Relaxed structures from a DFT study of SiH3 adsorbed on bare Cu(111)

They can include metastable forms and reference structures, such as a clean host or a free molecule. Learned potentials proposed many of the starting structures, and made any amorphous part.

A slab (Cu64H3Si), relaxed in rev-vdW-DF2 with the first 32 atoms held:
68
Lattice="10.204 0 0 -5.102 8.8369 0 0 0 23.3059" pbc="T T F"
Cu 0 1.473 5.066
Cu 2.551 1.473 5.066
Cu 5.102 1.473 5.066
Cu 7.653 1.473 5.066
Cu -1.276 3.682 5.066
Cu 1.276 3.682 5.066
Cu 3.826 3.682 5.066
Cu 6.378 3.682 5.066
Cu -2.551 5.891 5.066
Cu 0 5.891 5.066
Cu 2.551 5.891 5.066
Cu 5.102 5.891 5.066
Cu -3.826 8.1 5.066
Cu -1.276 8.1 5.066
Cu 1.276 8.1 5.066
Cu 3.826 8.1 5.066
Cu 1.276 0.737 7.15
Cu 3.826 0.737 7.15
Cu 6.378 0.737 7.15
Cu 8.928 0.737 7.15
Cu 0 2.946 7.15
Cu 2.551 2.946 7.15
Cu 5.102 2.946 7.15
Cu 7.653 2.946 7.15
Cu -1.276 5.155 7.15
Cu 1.276 5.155 7.15
Cu 3.826 5.155 7.15
Cu 6.378 5.155 7.15
Cu -2.551 7.364 7.15
Cu 0 7.364 7.15
Cu 2.552 7.364 7.15
Cu 5.102 7.364 7.15
Cu 2.533 0.011 9.219
Cu 5.054 0.014 9.242
Cu 7.619 0.024 9.207
Cu 10.179 0.02 9.212
Cu 1.245 2.221 9.212
Cu 3.778 2.222 9.229
Cu 6.342 2.231 9.209
Cu 8.898 2.227 9.218
Cu -0.037 4.436 9.207
Cu 2.518 4.436 9.216
Cu 5.068 4.438 9.208
Cu 7.616 4.439 9.209
Cu 1.244 6.646 9.218
Cu 3.795 6.647 9.216
Cu -1.311 6.662 9.242
Cu 6.343 6.663 9.229
Cu -0.062 1.509 11.289
Cu 2.478 1.497 11.304
Cu 5.072 1.517 11.259
Cu 7.608 1.499 11.275
Cu -1.321 3.708 11.275
Cu 1.233 3.706 11.266
Cu 3.782 3.709 11.271
Cu 6.33 3.71 11.277
Cu -2.604 5.895 11.259
Cu -0.024 5.892 11.265
Cu 2.519 5.91 11.284
Cu 5.057 5.916 11.271
Cu 1.263 8.121 11.265
Cu 3.784 8.125 11.265
Cu -3.884 8.152 11.304
Cu -1.274 8.1 11.387
H -1.241 8.084 13.215
Si 2.495 0.026 13.275
H 2.825 1.225 14.109
H -3.467 7.974 14.121

A slab (Cu64H3Si), relaxed in vdW-DF2 with the first 32 atoms held:
68
Lattice="10.6168 0 0 -5.3084 9.1944 0 0 0 24.2489" pbc="T T F"
Cu 0 1.533 5.271
Cu 2.655 1.533 5.271
Cu 5.308 1.533 5.271
Cu 7.963 1.533 5.271
Cu -1.327 3.831 5.271
Cu 1.327 3.831 5.271
Cu 3.981 3.831 5.271
Cu 6.636 3.831 5.271
Cu -2.655 6.13 5.271
Cu 0 6.13 5.271
Cu 2.655 6.13 5.271
Cu 5.308 6.13 5.271
Cu -3.981 8.428 5.271
Cu -1.327 8.428 5.271
Cu 1.327 8.428 5.271
Cu 3.981 8.428 5.271
Cu 1.327 0.766 7.439
Cu 3.981 0.766 7.439
Cu 6.636 0.766 7.439
Cu 9.289 0.766 7.439
Cu 0 3.065 7.439
Cu 2.655 3.065 7.439
Cu 5.308 3.065 7.439
Cu 7.963 3.065 7.439
Cu -1.327 5.363 7.439
Cu 1.327 5.363 7.439
Cu 3.981 5.363 7.439
Cu 6.636 5.363 7.439
Cu -2.655 7.662 7.439
Cu 0 7.662 7.439
Cu 2.655 7.662 7.439
Cu 5.308 7.662 7.439
Cu -0.004 0.006 9.605
Cu 2.633 0.013 9.564
Cu 5.27 0.012 9.605
Cu 7.939 0.016 9.581
Cu 1.321 2.3 9.605
Cu 3.944 2.302 9.608
Cu 6.611 2.314 9.577
Cu 9.267 2.313 9.579
Cu -0.025 4.611 9.582
Cu 2.634 4.611 9.587
Cu 5.287 4.611 9.578
Cu 7.937 4.612 9.577
Cu -1.356 6.925 9.605
Cu 1.307 6.908 9.588
Cu 3.959 6.907 9.587
Cu 6.614 6.927 9.609
Cu 7.938 1.546 11.736
Cu -0.053 1.564 11.726
Cu 5.313 1.563 11.725
Cu -1.351 3.847 11.737
Cu 1.306 3.845 11.728
Cu 3.957 3.849 11.733
Cu 6.608 3.848 11.741
Cu -2.678 6.113 11.725
Cu -0.022 6.144 11.731
Cu 2.631 6.144 11.746
Cu 5.282 6.143 11.733
Cu 1.305 8.441 11.731
Cu 3.96 8.441 11.728
Cu 2.631 1.524 11.809
Cu -3.986 8.455 11.808
Cu -1.372 8.456 11.8
Si 2.625 0.031 13.97
H 2.634 1.403 14.548
H -3.873 8.537 14.542
H -1.491 8.53 14.53

A slab (Cu64H3Si), relaxed in RPBE with the first 32 atoms held:
68
Lattice="10.3882 0 0 -5.1941 8.9965 0 0 0 23.7268" pbc="T T F"
Cu 0 1.5 5.158
Cu 2.598 1.5 5.158
Cu 5.194 1.5 5.158
Cu 7.792 1.5 5.158
Cu -1.299 3.749 5.158
Cu 1.299 3.749 5.158
Cu 3.895 3.749 5.158
Cu 6.493 3.749 5.158
Cu -2.598 5.998 5.158
Cu 0 5.998 5.158
Cu 2.598 5.998 5.158
Cu 5.194 5.998 5.158
Cu -3.895 8.247 5.158
Cu -1.299 8.247 5.158
Cu 1.299 8.247 5.158
Cu 3.895 8.247 5.158
Cu 1.299 0.75 7.279
Cu 3.895 0.75 7.279
Cu 6.493 0.75 7.279
Cu 9.089 0.75 7.279
Cu 0 2.999 7.279
Cu 2.598 2.999 7.279
Cu 5.194 2.999 7.279
Cu 7.792 2.999 7.279
Cu -1.299 5.248 7.279
Cu 1.299 5.248 7.279
Cu 3.895 5.248 7.279
Cu 6.493 5.248 7.279
Cu -2.598 7.497 7.279
Cu 0 7.497 7.279
Cu 2.598 7.497 7.279
Cu 5.194 7.497 7.279
Cu 2.577 0.011 9.382
Cu 5.143 0.014 9.409
Cu 7.757 0.024 9.369
Cu 10.366 0.02 9.38
Cu 1.271 2.258 9.38
Cu 3.844 2.26 9.396
Cu 6.455 2.271 9.371
Cu 9.058 2.267 9.38
Cu -0.038 4.516 9.369
Cu 2.564 4.516 9.378
Cu 5.16 4.518 9.37
Cu 7.754 4.519 9.371
Cu -1.336 6.785 9.409
Cu 1.267 6.766 9.38
Cu 3.863 6.767 9.377
Cu 6.458 6.786 9.396
Cu -0.066 1.537 11.483
Cu 2.524 1.516 11.518
Cu 5.165 1.544 11.454
Cu 7.745 1.526 11.467
Cu -1.344 3.775 11.467
Cu 1.256 3.773 11.458
Cu 3.851 3.776 11.464
Cu 6.444 3.776 11.469
Cu -2.651 6.001 11.454
Cu -0.025 6 11.458
Cu 2.564 6.017 11.476
Cu 5.148 6.023 11.464
Cu -3.946 8.302 11.518
Cu 1.284 8.267 11.458
Cu 3.853 8.272 11.458
Cu -1.303 8.25 11.601
Si 2.55 0.031 13.52
H -1.291 8.243 13.507
H 2.862 1.234 14.364
H -3.535 8.158 14.36
